Relaxed structures: P-3m1 Ag2F(01-11) on C2/m Ga2O3(100)

4 cells of Ag2F(01-11) on 4 of Ga2O3(100), with [2-1-10] along [001]; the film is strained by −2.2% and −3.0% in the plane and +3.9% along its normal. The learned potential PET-MAD placed the film on the substrate, for up to three pairs of terminations. DFT then relaxed up to 6 Å on each side of the interface, with the rest of the substrate held and the rest of the film rigid, and the same atoms of each slab alone.

The interface (40 Ag, 20 F, 64 Ga and 96 O atoms), relaxed in r2SCAN+rVV10:
220
Lattice="0 5.807 0 -12.1587 0 0 0 0 48" pbc="T T F"
O -10.641 1.219 6.845
O -7.601 1.219 6.845
O -4.562 1.219 6.845
O -1.522 1.219 6.845
O -10.639 4.522 6.863
O -7.599 4.522 6.863
O -4.56 4.522 6.863
O -1.52 4.522 6.863
Ga -9.121 5.777 7.122
Ga -6.081 5.777 7.122
Ga -3.042 5.777 7.122
Ga -0.002 5.777 7.122
Ga -10.639 2.866 7.723
Ga -7.6 2.866 7.723
Ga -4.56 2.866 7.723
Ga -1.52 2.866 7.723
O -9.12 2.854 8.785
O -6.08 2.854 8.785
O -3.04 2.854 8.785
O 0 2.854 8.785
O -9.119 5.8 9.013
O -6.079 5.8 9.013
O -3.04 5.8 9.013
O 0 5.8 9.013
Ga -10.639 5.769 10.027
Ga -7.599 5.769 10.027
Ga -4.559 5.769 10.027
Ga -1.52 5.769 10.027
Ga -9.121 2.958 10.733
Ga -6.081 2.958 10.733
Ga -3.042 2.958 10.733
Ga -0.002 2.958 10.733
O -10.64 1.573 10.938
O -7.6 1.573 10.938
O -4.561 1.573 10.938
O -1.521 1.573 10.938
O -10.641 4.153 10.868
O -7.601 4.153 10.868
O -4.561 4.153 10.868
O -1.522 4.153 10.868
O -9.119 0.141 12.845
O -6.079 0.141 12.845
O -3.04 0.141 12.845
O 0 0.141 12.845
O -9.119 2.749 12.757
O -6.079 2.749 12.757
O -3.04 2.749 12.757
O 0 2.749 12.757
Ga -10.639 1.353 12.925
Ga -7.599 1.353 12.925
Ga -4.559 1.353 12.925
Ga -1.52 1.353 12.925
Ga -9.119 4.341 13.732
Ga -6.079 4.341 13.732
Ga -3.04 4.341 13.732
Ga 0 4.341 13.732
O -10.639 4.299 14.771
O -7.599 4.299 14.771
O -4.559 4.299 14.771
O -1.52 4.299 14.771
O -10.639 1.485 14.855
O -7.599 1.485 14.855
O -4.559 1.485 14.855
O -1.52 1.485 14.855
Ga -9.119 1.442 15.894
Ga -6.079 1.442 15.894
Ga -3.04 1.442 15.894
Ga 0 1.442 15.894
Ga -10.639 4.431 16.701
Ga -7.599 4.431 16.701
Ga -4.559 4.431 16.701
Ga -1.52 4.431 16.701
O -9.119 5.643 16.781
O -6.079 5.643 16.781
O -3.04 5.643 16.781
O 0 5.643 16.781
O -9.119 3.035 16.869
O -6.079 3.035 16.869
O -3.04 3.035 16.869
O 0 3.035 16.869
O -10.639 4.206 18.698
O -7.599 4.206 18.698
O -4.559 4.206 18.698
O -1.52 4.206 18.698
O -10.639 1.599 18.786
O -7.599 1.599 18.786
O -4.559 1.599 18.786
O -1.52 1.599 18.786
Ga -9.119 2.811 18.866
Ga -6.079 2.811 18.866
Ga -3.04 2.811 18.866
Ga 0 2.811 18.866
Ga -10.639 5.799 19.674
Ga -7.599 5.799 19.674
Ga -4.559 5.799 19.674
Ga -1.52 5.799 19.674
O -9.119 5.756 20.713
O -6.079 5.756 20.713
O -3.04 5.756 20.713
O 0 5.756 20.713
O -9.119 2.943 20.796
O -6.079 2.943 20.796
O -3.04 2.943 20.796
O 0 2.943 20.796
Ga -10.639 2.9 21.835
Ga -7.599 2.9 21.835
Ga -4.559 2.9 21.835
Ga -1.52 2.9 21.835
Ga -9.119 0.081 22.643
Ga -6.079 0.081 22.643
Ga -3.04 0.081 22.643
Ga 0 0.081 22.643
O -10.639 1.293 22.723
O -7.599 1.293 22.723
O -4.559 1.293 22.723
O -1.52 1.293 22.723
O -10.639 4.492 22.811
O -7.599 4.492 22.811
O -4.559 4.492 22.811
O -1.52 4.492 22.811
O -12.15 5.657 24.635
O -9.128 5.655 24.633
O -6.071 5.674 24.638
O -3.048 5.674 24.636
O -12.152 3.061 24.716
O -9.127 3.059 24.711
O -6.07 3.08 24.708
O -3.049 3.08 24.702
Ga -10.639 4.266 24.809
Ga -7.602 4.265 24.805
Ga -4.559 4.288 24.81
Ga -1.519 4.266 24.805
Ga -12.136 1.449 25.579
Ga -9.142 1.448 25.574
Ga -6.056 1.473 25.575
Ga -3.064 1.474 25.569
O -10.637 1.39 26.643
O -7.6 1.431 26.555
O -1.525 1.435 26.555
O -4.558 1.479 26.642
O -7.604 4.379 26.734
O -1.522 4.382 26.734
O -10.636 4.332 26.761
O -4.557 4.429 26.757
Ga -9.113 4.295 27.794
Ga -0.007 4.303 27.784
Ga -6.087 4.428 27.783
Ga -3.033 4.436 27.792
Ga -7.599 1.448 28.429
Ga -1.521 1.464 28.429
Ga -10.642 1.354 28.6
Ga -4.563 1.558 28.598
O -9.062 0.102 28.711
O -0.062 0.112 28.693
O -6.095 0.244 28.699
O -3.022 0.252 28.717
O -9.101 2.663 28.699
O -0.016 2.67 28.68
O -6.14 2.802 28.672
O -2.984 2.813 28.69
F -10.663 1.135 30.54
F -4.584 1.798 30.537
F -10.667 3.876 30.911
F -4.588 4.859 30.931
Ag -6.432 3.586 31.123
Ag -0.354 5.145 31.124
Ag -2.698 0.623 31.239
Ag -6.486 0.662 31.218
Ag -8.777 2.307 31.237
Ag -0.406 2.266 31.214
Ag -2.75 3.548 31.155
Ag -8.83 5.186 31.16
F -5.247 0.713 33.463
F -11.327 2.213 33.458
F -5.262 3.586 33.534
F -11.34 5.146 33.528
Ag -1.075 0.736 33.566
Ag -9.465 0.76 33.602
Ag -7.155 2.183 33.566
Ag -3.385 2.175 33.601
Ag -9.495 3.677 33.602
Ag -1.078 3.667 33.554
Ag -7.157 5.059 33.555
Ag -3.416 5.063 33.601
Ag -8 0.694 36.023
F -0.054 0.725 35.997
Ag -4.259 0.758 35.974
Ag -1.921 2.146 36.023
Ag -10.338 2.209 35.974
F -6.133 2.177 35.997
Ag -8 3.598 36.023
F -0.054 3.629 35.997
Ag -4.259 3.661 35.974
Ag -1.921 5.049 36.023
Ag -10.338 5.113 35.974
F -6.133 5.081 35.997
Ag -11.22 0.72 38.43
Ag -2.8 0.724 38.423
Ag -8.88 2.175 38.423
Ag -5.14 2.172 38.43
Ag -11.22 3.624 38.43
Ag -2.8 3.627 38.423
Ag -8.88 5.079 38.423
Ag -5.14 5.075 38.43
F -7.033 0.724 38.451
F -0.954 2.175 38.451
F -7.033 3.627 38.451
F -0.954 5.079 38.451
Ag -9.644 0.731 40.85
Ag -5.949 0.723 40.84
Ag -12.028 2.175 40.84
Ag -3.565 2.183 40.85
Ag -9.644 3.635 40.85
Ag -5.949 3.626 40.84
Ag -12.028 5.078 40.84
Ag -3.565 5.087 40.85
F -1.712 0.722 41.182
F -7.791 2.174 41.182
F -1.712 3.625 41.182
F -7.791 5.077 41.182

The strained slab of P-3m1 Ag2F(01-11) alone (40 Ag and 20 F atoms), relaxed in r2SCAN+rVV10:
60
Lattice="0 5.807 0 -12.1587 0 0 0 0 24" pbc="T T F"
F -10.596 0.739 6.879
F -4.516 2.189 6.877
F -10.596 3.641 6.874
F -4.516 5.092 6.871
Ag -6.358 0.736 7.173
Ag -2.654 0.737 7.17
Ag -8.733 2.19 7.171
Ag -0.279 2.189 7.173
Ag -6.357 3.64 7.174
Ag -2.654 3.641 7.17
Ag -8.733 5.093 7.171
Ag -0.278 5.092 7.173
Ag -9.511 0.739 9.581
F -5.287 0.735 9.566
Ag -1.101 0.733 9.571
F -11.367 2.187 9.566
Ag -7.18 2.184 9.572
Ag -3.431 2.191 9.581
Ag -9.511 3.642 9.581
F -5.287 3.639 9.567
Ag -1.101 3.636 9.571
F -11.367 5.09 9.567
Ag -7.18 5.088 9.572
Ag -3.431 5.094 9.581
Ag -8.049 0.693 12.034
F -0.102 0.725 12.008
Ag -4.308 0.757 11.986
Ag -1.97 2.145 12.034
Ag -10.387 2.209 11.986
F -6.182 2.176 12.008
Ag -8.049 3.597 12.034
F -0.102 3.628 12.008
Ag -4.308 3.66 11.986
Ag -1.97 5.049 12.034
Ag -10.387 5.112 11.986
F -6.182 5.08 12.008
Ag -11.269 0.72 14.441
Ag -2.849 0.723 14.434
Ag -8.928 2.175 14.434
Ag -5.189 2.171 14.441
Ag -11.269 3.623 14.441
Ag -2.849 3.626 14.434
Ag -8.928 5.078 14.434
Ag -5.189 5.075 14.441
F -7.082 0.723 14.462
F -1.002 2.175 14.462
F -7.082 3.627 14.462
F -1.002 5.078 14.462
Ag -9.693 0.731 16.861
Ag -5.998 0.722 16.852
Ag -12.077 2.174 16.852
Ag -3.613 2.182 16.861
Ag -9.693 3.634 16.861
Ag -5.998 3.626 16.852
Ag -12.077 5.077 16.852
Ag -3.613 5.086 16.861
F -1.76 0.721 17.194
F -7.84 2.173 17.194
F -1.76 3.625 17.194
F -7.84 5.077 17.194
